Relaxed structures: In0.25Ga0.75As0.1875P0.8125/GaAs0.5P0.5 on GaAs0.1875P0.8125(110)

Each layer is strained to the substrate's lattice, and an alloy is one quasirandom cell.

Bulk In0.25Ga0.75As0.1875P0.8125, strained in its (110) plane (3 As, 12 Ga, 4 In and 13 P atoms), relaxed in r2SCAN+rVV10:
32
Lattice="7.7442 0 0 0 10.952 0 0 0 7.9962" pbc="T T T"
Ga 7.699 5.47 0.936
P 2.045 9.568 0.887
In 7.704 10.918 0.946
P 5.791 4.071 0.972
P 1.946 4.264 0.98
Ga 3.913 5.508 0.972
P 5.707 9.442 0.991
Ga 3.925 10.939 0.973
P 3.957 1.277 2.99
In 2.001 2.829 3.007
Ga 5.749 2.795 3.013
P 3.96 6.737 2.999
As 7.654 6.761 2.991
Ga 5.749 8.189 2.968
In 1.987 8.254 3.019
As 7.669 1.363 3.093
Ga 3.885 0.029 5.023
P 5.771 4.097 5.02
P 1.952 4.295 5.015
Ga 3.917 5.529 5.019
As 5.794 9.511 5.01
Ga 7.685 5.484 5.059
P 1.95 9.652 5.114
Ga 7.736 10.938 5.065
P 7.647 1.399 6.908
P 3.977 1.302 7.005
In 1.971 2.776 6.984
Ga 5.778 2.768 6.977
P 3.88 6.82 6.989
P 7.736 6.849 7.003
Ga 1.964 8.195 6.982
Ga 5.784 8.155 7.029

Bulk GaAs0.5P0.5, strained in its (110) plane (8 As, 16 Ga and 8 P atoms), relaxed in r2SCAN+rVV10:
32
Lattice="7.7442 0 0 0 10.952 0 0 0 7.8878" pbc="T T T"
Ga 3.922 0.005 1.038
As 1.952 4.124 1.002
As 5.793 4.121 1
Ga 7.742 5.532 1.04
Ga 3.876 5.58 0.987
As 1.95 9.552 0.999
P 5.792 9.551 1.001
Ga 7.692 10.91 0.987
P 3.889 1.337 2.974
As 7.73 1.339 2.973
Ga 1.988 2.696 2.96
Ga 5.759 2.745 3.01
P 3.886 6.862 2.972
P 7.729 6.865 2.974
Ga 1.938 8.175 3.008
Ga 5.805 8.221 2.961
As 1.95 4.124 4.915
P 5.791 4.127 4.913
Ga 3.92 5.533 4.927
Ga 7.694 5.485 4.878
P 1.951 9.553 4.914
P 5.794 9.552 4.916
Ga 3.875 10.909 4.88
Ga 7.743 10.862 4.927
Ga 5.805 2.795 6.848
Ga 1.986 8.221 6.85
As 3.887 1.336 6.888
As 7.727 1.338 6.886
Ga 1.937 2.745 6.901
P 3.888 6.862 6.887
As 7.731 6.859 6.888
Ga 5.761 8.267 6.9

A superlattice of the two layers (22 As, 56 Ga, 8 In and 42 P atoms), relaxed in r2SCAN:
128
Lattice="7.7442 0 0 0 10.952 0 0 0 31.768" pbc="T T T"
P 1.958 4.184 0.873
P 2.055 9.562 0.906
P 5.785 4.065 1.014
Ga 7.714 5.413 0.972
Ga 3.905 5.492 0.96
P 5.695 9.455 0.987
Ga 3.913 10.947 1.046
In 7.712 10.904 0.985
Ga 5.743 8.154 2.943
P 3.952 1.273 3.044
In 1.999 2.823 2.969
Ga 5.745 2.779 3.041
P 3.946 6.706 2.997
As 7.661 6.733 3.003
In 1.984 8.237 3.029
As 7.668 1.355 3.126
Ga 3.886 0.003 5.05
P 5.772 4.085 5.04
P 1.947 4.274 4.996
Ga 3.912 5.51 5.028
As 5.793 9.478 5
Ga 7.685 5.471 5.076
P 1.948 9.632 5.126
Ga 7.732 10.915 5.089
P 7.642 1.371 6.936
P 3.977 1.281 7.021
Ga 5.778 2.746 6.987
In 1.967 2.752 6.972
P 3.876 6.803 7
P 7.735 6.832 7.018
Ga 5.782 8.137 7.032
Ga 1.961 8.177 6.994
Ga 7.699 5.449 8.941
P 2.043 9.548 8.895
P 5.79 4.055 8.969
P 1.943 4.237 8.973
Ga 3.908 5.485 8.977
P 5.707 9.42 8.997
Ga 3.924 10.917 8.98
In 7.704 10.902 8.983
P 3.953 1.268 10.982
In 1.997 2.821 11.018
Ga 5.745 2.782 11.003
P 3.954 6.699 11.015
As 7.652 6.732 10.998
In 1.985 8.225 11.021
Ga 5.742 8.154 10.967
As 7.664 1.354 11.133
Ga 3.885 0.013 13.003
P 5.777 4.066 13.013
P 1.945 4.271 13.047
As 5.788 9.489 12.999
Ga 3.92 5.507 13.053
Ga 7.678 5.463 13.07
P 1.948 9.646 13.097
Ga 7.727 10.912 13.099
Ga 5.794 2.712 14.943
P 3.965 1.284 14.978
P 7.637 1.287 15.011
In 1.933 2.724 14.999
P 3.873 6.856 14.998
P 7.734 6.853 14.994
Ga 1.94 8.199 14.957
Ga 5.796 8.185 15.05
As 5.799 4.125 16.946
Ga 7.676 10.925 16.943
Ga 3.931 0.003 16.957
Ga 3.882 5.59 16.991
Ga 7.726 5.587 16.991
P 5.797 9.539 16.992
As 1.937 9.566 16.97
As 1.937 4.198 17.097
P 3.892 1.345 18.913
As 7.727 1.351 18.937
P 7.719 6.893 18.949
Ga 1.986 2.704 18.982
Ga 5.761 2.765 18.973
P 3.893 6.89 18.963
Ga 1.937 8.2 18.989
Ga 5.803 8.252 18.971
Ga 7.695 5.5 20.849
Ga 3.877 10.937 20.846
As 1.952 4.138 20.924
P 5.791 4.14 20.886
Ga 3.92 5.549 20.91
P 1.954 9.575 20.896
P 5.795 9.582 20.914
Ga 0.001 10.887 20.9
Ga 5.807 2.814 22.83
Ga 1.99 8.238 22.832
As 3.889 1.357 22.866
As 7.732 1.362 22.858
Ga 1.941 2.767 22.905
P 3.892 6.878 22.869
As 7.734 6.874 22.864
Ga 5.763 8.282 22.886
Ga 7.694 10.929 24.839
Ga 3.927 0.024 24.907
As 1.958 4.146 24.885
As 5.798 4.135 24.88
Ga 0.001 5.552 24.911
Ga 3.884 5.599 24.858
As 1.953 9.574 24.868
P 5.797 9.571 24.869
As 7.736 1.349 26.823
Ga 1.993 2.706 26.83
P 3.893 6.898 26.831
P 7.735 6.89 26.844
Ga 5.813 8.251 26.834
P 3.896 1.349 26.855
Ga 5.768 2.76 26.898
Ga 1.943 8.205 26.883
Ga 7.705 5.513 28.75
As 1.961 4.15 28.761
P 5.792 4.159 28.799
Ga 3.92 5.554 28.767
P 1.958 9.56 28.81
P 5.802 9.571 28.799
Ga 0.009 10.886 28.784
Ga 3.879 10.927 28.772
As 7.735 1.448 30.67
As 3.895 1.358 30.788
Ga 1.968 2.803 30.763
Ga 5.786 2.846 30.759
P 3.894 6.823 30.755
As 7.734 6.864 30.778
Ga 2.014 8.218 30.754
Ga 5.743 8.237 30.751
